Relaxed structures from a DFT study of the recoil ejection of O from the surface of initially bare W(110), then modified (added O: 7.1 per nm²)

They can include metastable forms, forms that only their symmetry keeps from distorting, and reference structures, such as a clean host or a free molecule. Many lattices were held, and may come from another functional. Learned potentials proposed many of the starting structures, and made any amorphous part.

A slab (6 O and 60 W atoms), relaxed in r2SCAN with the first 24 atoms held:
66
Lattice="10.4849 0 0 -3.8127 8.0879 0 0 0 24.1" pbc="T T F"
W 1.43 0.674 2
W 6.672 0.674 2
W -0.953 2.022 2
W 4.289 2.022 2
W 1.906 3.37 2
W 7.149 3.37 2
W -0.477 4.718 2
W 4.766 4.718 2
W -2.86 6.066 2
W 2.383 6.066 2
W 0 7.414 2
W 5.242 7.414 2
W 0 0 4.235
W 5.242 0 4.235
W 2.86 1.348 4.235
W 8.102 1.348 4.235
W 0.477 2.696 4.235
W 5.719 2.696 4.235
W -1.906 4.044 4.235
W 3.336 4.044 4.235
W 0.953 5.392 4.235
W 6.196 5.392 4.235
W -1.43 6.74 4.235
W 3.813 6.74 4.235
W 1.435 0.684 6.473
W 6.677 0.684 6.473
W -0.947 2.014 6.468
W 4.295 2.014 6.468
W 1.911 3.38 6.473
W 7.154 3.38 6.473
W -0.471 4.71 6.468
W 4.772 4.71 6.468
W -2.854 6.076 6.473
W 2.388 6.076 6.473
W 0.006 7.406 6.468
W 5.248 7.406 6.468
W 2.867 1.325 8.686
W 8.109 1.325 8.686
W 0.478 2.678 8.728
W 5.72 2.678 8.728
W 3.343 4.021 8.686
W 8.586 4.021 8.686
W 0.954 5.374 8.728
W 6.197 5.374 8.728
W -1.422 6.717 8.686
W 3.82 6.717 8.686
W 1.431 8.07 8.728
W 6.674 8.07 8.728
W 1.484 0.556 10.883
W 6.726 0.556 10.883
W -0.953 2.066 10.93
W 4.289 2.065 10.93
W 1.96 3.252 10.883
W 7.203 3.252 10.883
W -0.477 4.761 10.93
W 4.766 4.761 10.929
W 2.437 5.948 10.883
W 7.679 5.948 10.883
W 0 7.458 10.93
W 5.242 7.457 10.93
O -0.185 0.555 12.076
O 5.057 0.555 12.076
O 0.291 3.251 12.076
O 5.534 3.251 12.076
O 0.768 5.947 12.076
O 6.01 5.947 12.076
